Relaxed structures: amorphous As24Ge11.5Sb11S53.5

A learned potential made each cell by melting and quenching, and set its density. DFT then relaxed only the atoms.

A cell of the glass (As19Ge9S43Sb9), relaxed in r2SCAN-D3:
80
Lattice="13.147 0 0 0 13.147 0 0 0 13.147" pbc="T T T"
S 7.08 8.089 0.021
As 4.078 9.796 0.222
Ge 5.887 2.534 0.301
Ge 11.889 5.433 0.264
Sb 9.091 3.884 0.526
Ge 1.825 6.917 0.732
S 1.978 9.214 0.716
S 12.878 13.098 0.772
As 10.394 9.363 0.951
As 5.122 7.762 1.07
S 7.374 1.182 1.341
Sb 12.222 2.016 1.912
As 8.208 8.608 1.923
S 4.685 2.995 2.127
As 7.188 10.86 2.31
S 11.56 5.842 2.362
S 1.325 2.768 2.527
As 9.4 12.141 2.639
Sb 0.525 11.721 2.67
S 10.747 10.333 2.994
S 2.808 12.662 3.09
Ge 6.386 2.042 3.202
Sb 1.069 5.92 3.221
As 7.531 5.603 3.305
Ge 1.702 1.17 4.058
S 1.147 8.25 4.107
S 7.704 3.499 4.214
As 3.625 5.111 4.231
Sb 5.387 7.008 4.369
S 12.9 0.142 4.481
S 6.774 10.333 4.464
S 5.616 0.648 4.745
S 9.217 12.98 4.723
S 8.858 6.396 4.928
Ge 7.189 12.305 5.378
S 2.575 2.174 5.849
As 12.318 4.161 5.914
Ge 0.517 7.641 6.137
S 11.827 6.35 6.174
S 10.281 3.396 6.624
As 3.446 5.328 6.694
S 5.451 6.503 6.83
Sb 8.341 4.936 6.866
S 12.816 9.499 7.131
S 3.432 12.401 7.065
S 10.801 9.175 7.306
As 0.906 1.739 7.353
S 2.108 7.041 7.539
As 3.505 10.184 7.499
S 7.049 12.04 7.581
S 0.353 3.874 7.811
Sb 6.226 9.65 7.77
S 5.41 1.97 8.179
S 8.736 6.659 8.577
Sb 8.765 1.639 8.88
As 4.172 0.241 8.962
As 10.764 7.552 8.974
As 10.78 12.259 9.099
As 0.036 11.689 9.362
As 2.059 1.577 9.582
S 2.795 10.157 9.641
S 2.718 3.701 9.831
S 10.315 3.015 10.101
Sb 5.118 3.441 10.106
S 12.244 0.383 10.237
S 6.323 9.665 10.19
S 9.634 8.654 10.641
S 3.881 6.899 10.804
Ge 10.667 10.575 10.939
S 8.028 0.847 11.039
Ge 4.29 9.132 10.951
S 12.869 10.207 11.052
S 4.652 1.703 11.852
As 9.894 1.837 11.971
S 0.237 6.657 12.322
S 9.955 5.758 12.354
S 6.909 4.347 12.691
S 12.426 3.264 12.91
As 3.939 6.064 12.877
S 9.668 11.154 12.883

A cell of the glass (As19Ge9S42Sb9), relaxed in r2SCAN-D3:
79
Lattice="13.0915 0 0 0 13.0915 0 0 0 13.0915" pbc="T T T"
Sb 7.254 9.47 0.434
Sb 10.42 12.154 0.626
S 1.851 2.518 0.782
As 10.565 5.594 1.167
S 5.003 10.157 1.178
S 10.06 1.377 1.394
Ge 0.433 4.076 1.464
S 8.275 11.351 1.671
S 1.124 6.165 1.838
Ge 6.31 6.156 1.921
S 7.456 4.203 2.058
S 5.657 0.517 2.214
S 7.781 7.791 2.238
As 12.274 6.798 2.759
Ge 5.096 11.468 2.954
S 12.792 3.197 3.35
S 2.934 11.384 3.389
S 4.701 6.11 3.497
As 5.448 1.587 4.108
Ge 7.002 3.574 4.131
S 10.012 9.571 4.087
As 3.263 2.917 4.31
As 12.115 5.003 4.538
As 8.888 11.491 4.489
As 6.425 10.918 4.943
S 8.943 2.88 5.014
S 2.179 1.128 5.136
Ge 0.787 7.79 5.094
As 5.674 5.306 5.362
S 0.393 10.909 5.397
S 9.068 6.371 5.62
S 0.853 5.512 5.715
S 2.959 8.266 5.777
Sb 2.824 10.696 5.773
As 6.502 0.1 5.891
S 4.113 3.864 6.182
S 12.098 1.23 6.31
Ge 10.541 9.484 6.288
Ge 9.173 4.392 6.642
S 9.439 11.384 6.756
As 1.092 1.858 6.976
As 12.86 9.374 6.962
S 4.88 0.138 7.419
As 9.468 7.571 7.489
S 11.018 4.26 7.879
Sb 7.115 8.705 7.97
S 7.472 4.358 8.106
S 1.668 13.024 8.075
Ge 11.171 2.047 8.165
S 9.123 1.181 8.27
As 12.788 12.532 9.047
S 2.249 7.945 9.117
Sb 5.501 6.601 9.252
Sb 6.449 12.751 9.305
Ge 8.174 2.761 9.53
S 12.532 6.658 9.477
S 12.402 1.552 9.938
S 4.043 8.506 9.958
S 7.963 9.65 10.046
S 6.288 1.901 10.295
As 10.231 9.318 10.443
Sb 1.594 11.052 10.39
As 10.543 6.787 10.52
S 2.897 1.864 10.627
S 4.785 11.862 10.839
As 0.998 7.431 10.962
S 9.327 3.357 11.299
S 6.755 6.54 11.37
S 0.175 9.472 11.593
S 9.363 12.688 11.569
As 2.671 3.583 12.034
As 3.756 0.355 12.127
S 1.934 12.206 12.531
Sb 8.319 1.537 12.748
S 10.086 9.155 12.722
Sb 4.798 6.228 12.796
As 11.466 7.309 12.761
S 4.772 3.794 12.862
S 11.937 4.296 13.006

A cell of the glass (As19Ge9S43Sb9), relaxed in r2SCAN-D3:
80
Lattice="13.147 0 0 0 13.147 0 0 0 13.147" pbc="T T T"
Sb 7.547 4.879 0.294
S 4.516 2.59 0.73
As 10.572 2.134 0.763
S 12.881 9.563 0.783
S 7.553 12.938 0.799
Sb 6.172 8.035 1.011
S 9.583 9.777 1.073
S 1.376 4.537 1.364
As 12.757 11.765 1.353
S 10.199 6.819 2.246
S 6.524 5.839 2.301
As 2.862 13.062 2.399
Sb 3.329 3.647 2.612
As 7.94 9.456 2.601
As 1.023 6.323 2.667
S 3.153 7.053 2.687
As 10.974 4.783 2.842
S 1.134 11.703 3.063
S 2.032 1.708 3.442
S 9.014 4.012 3.703
As 8.573 7.296 3.721
S 4.418 12.229 3.849
Sb 3.202 9.159 4.028
S 7.579 0.319 4.337
S 9.632 0.463 4.442
S 5.627 8.782 4.467
S 1.182 5.369 4.762
S 12.238 8.827 4.889
Ge 9.761 2.553 5.205
Sb 11.969 5.314 5.297
S 4.965 5.297 5.375
Ge 10.089 8.485 5.447
Sb 11.739 11.226 5.389
S 11.862 2.88 5.787
S 9.442 10.562 5.964
Ge 3.983 12.895 5.998
Ge 4.9 7.396 6.067
As 1.578 0.071 6.203
S 4.929 1.805 6.162
S 2.886 8.327 6.339
Ge 6.985 0.994 6.42
S 8.332 2.709 6.909
Sb 5.493 11.121 7.448
Sb 5.357 4.809 7.748
As 1.424 1.947 7.802
S 9.701 7.682 7.779
S 12.249 11.204 7.766
As 10.041 5.462 7.951
S 6.017 7.227 7.964
As 1.346 11.581 8.042
S 2.926 5.163 8.146
S 13.058 7.388 8.183
S 7.099 12.807 8.174
As 11.518 8.622 9.269
As 12.245 5.639 9.372
As 0.623 0.311 9.498
S 8.654 5.037 9.724
S 4.301 11.255 9.73
As 2.826 1.341 9.751
As 9.737 3.096 10.218
Ge 2.903 4.718 10.31
S 0.895 9.64 10.45
Sb 3.05 8.382 10.501
S 5.016 4.156 10.78
S 11.275 7.019 10.845
S 1.672 2.96 10.87
S 7.897 2.057 11.025
As 5.554 12.097 11.322
S 2.058 6.346 11.538
S 9.954 12.195 11.645
S 6.753 10.158 11.872
As 11.008 3.873 12.271
S 12.248 1.993 12.412
S 7.576 7.09 12.386
Ge 1.308 10.236 12.525
Ge 8.97 0.843 12.575
S 3.308 9.367 12.766
S 1.004 12.42 12.827
Ge 8.434 11.142 12.905
As 4.941 4.651 12.984

A cell of the glass (As19Ge9S42Sb9), relaxed in r2SCAN-D3:
79
Lattice="13.0915 0 0 0 13.0915 0 0 0 13.0915" pbc="T T T"
Ge 3.779 5.661 0.144
S 6.783 1.859 0.206
Sb 7.099 9.608 0.18
S 5.769 6.6 0.549
Ge 0.897 11.683 0.454
S 1.75 9.637 0.738
S 3.701 0.786 1.108
S 5.17 10.84 1.107
S 11.868 7.587 1.27
S 2.144 5.134 1.575
As 10.185 1.542 1.786
As 1.797 1.612 2.012
S 8.877 4.908 1.954
Sb 9.737 11.963 2.039
As 12.204 5.633 2.347
S 7.947 8.745 2.33
Sb 6.345 2.853 2.417
S 0.544 12.752 2.374
Sb 6.787 6.618 2.823
As 1.305 6.748 2.926
As 4.712 0.732 3.174
S 7.75 12.635 3.357
As 8.461 1.692 3.546
S 4.509 7.877 3.681
S 2.902 1.92 3.966
As 10.825 6.275 4.335
S 2.575 11.063 4.336
S 12.053 8.115 4.799
S 2.021 5.489 4.882
Ge 3.944 6.894 5.499
S 11.994 4.601 5.577
S 7.9 7.726 5.916
S 10.707 1.332 6.094
S 8.335 3.958 6.119
As 2.047 12.324 6.094
Sb 3.96 10.366 6.216
S 7.898 10.853 6.184
S 5.184 5.217 6.369
S 5.221 0.191 6.647
S 12.99 11.627 6.65
As 0.62 5.607 6.718
As 7.528 12.944 6.842
Ge 10.315 3.358 6.949
Ge 7.3 5.895 6.904
As 12.714 7.903 6.93
S 2.887 8.168 6.947
Ge 12.173 0.4 7.55
Ge 8.211 9.233 7.815
S 0.637 1.922 7.972
S 10.978 6.979 7.99
S 6.015 9.141 8.629
As 4.764 12.652 8.796
As 5.634 2.871 8.95
S 10.529 3.61 9.103
S 7.635 5.923 9.096
As 7.255 12.735 9.33
S 10.923 12.777 9.27
S 4.088 1.45 9.733
S 7.507 1.827 9.72
Sb 10.961 8.853 9.675
Sb 12.922 3.379 9.816
As 4.18 6.144 9.78
As 6.258 7.493 10.11
S 1.353 11.956 10.092
Ge 12.525 12.79 10.815
S 12.977 7.914 10.862
As 5.588 4.404 10.95
S 9.617 7.807 11.449
S 3.012 6.922 11.558
S 12.658 1.764 11.652
As 2.497 12.707 11.975
Ge 11.541 6.945 12.218
S 3.954 3.641 12.309
S 11.46 4.734 12.26
Sb 3.651 10.266 12.386
S 11.943 11.537 12.567
Sb 8.935 4.493 12.675
As 8.969 1.804 12.785
S 8.588 11.528 13.002

A cell of the glass (As20Ge10S44Sb8), relaxed in r2SCAN-D3:
82
Lattice="13.2411 0 0 0 13.2411 0 0 0 13.2411" pbc="T T T"
Ge 6.391 1.255 0.41
S 1.78 5.884 0.487
S 2.815 9.618 0.524
As 3.643 2.997 0.574
Sb 4.85 8.186 0.664
S 11.284 2.488 1.067
S 9.671 9.885 1.089
As 7.716 11.06 1.117
Sb 10.039 4.624 1.301
S 7.697 6.809 1.413
As 3.66 5.272 1.554
As 9.442 1.412 1.779
Sb 4.122 12.681 2.012
Sb 0.67 7.377 2.052
S 8.325 3.279 2.438
As 6.25 0.874 2.82
As 4.105 1.976 2.877
S 12.596 5.551 3.122
S 7.018 10.286 3.183
S 0.841 2.149 3.29
Sb 4.644 9.15 3.411
S 0.32 11.949 3.488
Sb 8.125 8.012 3.565
S 11.576 8.83 3.715
S 2.392 7.335 3.911
As 3.099 5.178 3.98
Ge 0.816 4.209 4.18
S 5.961 7.427 4.552
Ge 12.038 10.82 4.632
S 10.035 11.794 4.619
Sb 0.947 0.469 5.122
S 3.189 12.577 5.118
S 11.239 1.83 5.404
S 6.305 4.24 5.663
As 11.939 7.94 5.794
As 4.635 0.84 5.976
S 9.311 5.976 5.974
Ge 10.005 0.127 6.21
S 7.891 0.772 6.159
S 0.234 4.451 6.35
As 9.532 8.193 6.51
S 12.806 9.93 6.514
S 3.107 2.393 6.576
Ge 4.602 3.98 7.054
Ge 12.211 2.814 7.191
As 7.738 4.89 7.398
S 3.55 5.862 7.522
S 7.691 10.789 7.605
S 10.987 12.436 7.946
Ge 7.144 12.919 7.978
S 4.966 0.01 8.113
S 6.945 6.788 8.367
S 2.85 9.891 8.351
As 1.324 11.566 8.473
S 0.288 1.741 8.647
S 10.62 3.381 8.636
S 10.058 8.459 8.67
S 5.635 3.62 9.009
Ge 5.078 5.81 9.209
As 8.243 9.624 9.498
S 7.996 0.714 9.73
S 12.905 10.639 9.736
Ge 9.93 12.868 9.857
Ge 12.023 2.465 10.175
S 0.887 5.212 10.28
As 3.735 10.346 10.388
As 2.409 12.482 10.539
As 2.859 4.235 10.905
S 9.461 10.941 10.889
As 10.943 5.694 11.247
S 4.122 6.063 11.202
S 11.267 0.655 11.279
As 1.98 9.1 11.702
As 0.615 11.177 11.727
As 12.892 4.152 11.799
S 9.169 4.66 12.161
S 8.477 1.032 12.941
S 11.353 7.23 12.931
Sb 8.959 8.035 12.861
S 6.476 9.854 12.92
S 4.822 13.115 12.872
S 5.734 3.289 13.041

A cell of the glass (As19Ge9S43Sb9), relaxed in r2SCAN-D3:
80
Lattice="13.147 0 0 0 13.147 0 0 0 13.147" pbc="T T T"
S 9.706 10.317 0.042
Ge 3.066 12.357 0.06
S 5.103 8.962 0.175
S 5.181 2.399 0.343
Sb 8.235 6.779 0.283
As 0.21 10.042 0.287
Sb 9.911 12.697 0.546
As 5.662 6.994 1.089
S 7.612 13.129 1.513
S 11.309 5.825 1.642
S 1.453 8.73 1.663
As 0.034 11.834 2.107
Sb 5.496 10.4 2.167
S 3.373 11.966 2.156
As 0.688 3.134 2.627
S 10.974 11.994 2.703
S 7.798 8.671 2.914
As 11.573 4.113 3.085
S 3.8 4.27 3.145
As 1.794 5.225 3.411
As 0.884 9.862 3.519
S 6.958 4.886 3.757
S 4.263 9.082 3.822
S 11.985 8.876 4.02
As 4.984 5.738 4.415
Sb 8.366 6.862 4.355
Sb 8.098 12.23 4.515
S 5.642 12.38 4.633
S 0.727 2.278 4.735
S 12.088 5.212 5.13
S 8.524 1.323 5.442
Ge 12.66 7.51 5.616
As 1.117 4.271 5.681
Sb 5.102 10.271 5.806
S 4.876 2.209 5.856
S 1.753 7.495 5.866
S 6.844 7.354 6.265
As 9.537 9.392 6.279
S 2.8 11.028 6.483
Sb 4.235 4.383 6.713
S 8.229 11.142 6.707
Ge 6.827 1.786 6.803
Ge 2.399 9.085 7.412
S 7.795 3.632 7.652
S 11.276 9.812 7.686
As 8.174 8.135 7.902
As 9.814 6.333 7.95
As 11.895 7.663 7.978
S 6.16 0.266 8.295
S 4.221 8.153 8.325
As 10.181 0.224 8.619
S 11.717 3.584 8.607
As 6.151 4.846 8.618
S 1.148 9.339 9.203
As 9.999 2.591 9.507
S 1.756 5.758 9.469
Ge 7.943 12.989 9.564
S 0.635 1.174 9.696
S 5.385 3.361 10.144
S 7.639 10.88 10.137
Sb 2.773 7.829 10.328
Ge 13.127 3.164 10.448
As 9.672 5.85 10.429
S 11.052 12.421 10.504
As 2.56 1.255 10.756
Sb 9.926 10.196 10.751
S 8.091 7.382 11.002
As 2.151 4.329 11.207
S 11.58 6.776 11.337
S 7.988 1.168 11.417
S 1.784 10.899 12.057
S 5.023 12.217 12.057
S 11.682 3.106 12.242
Ge 5.976 4.065 12.215
S 4.695 5.851 12.488
Ge 12.196 5.205 12.813
Ge 6.401 0.638 12.876
S 1.948 1.125 12.916
S 8.056 4.358 12.926
S 1.238 5.384 13.059
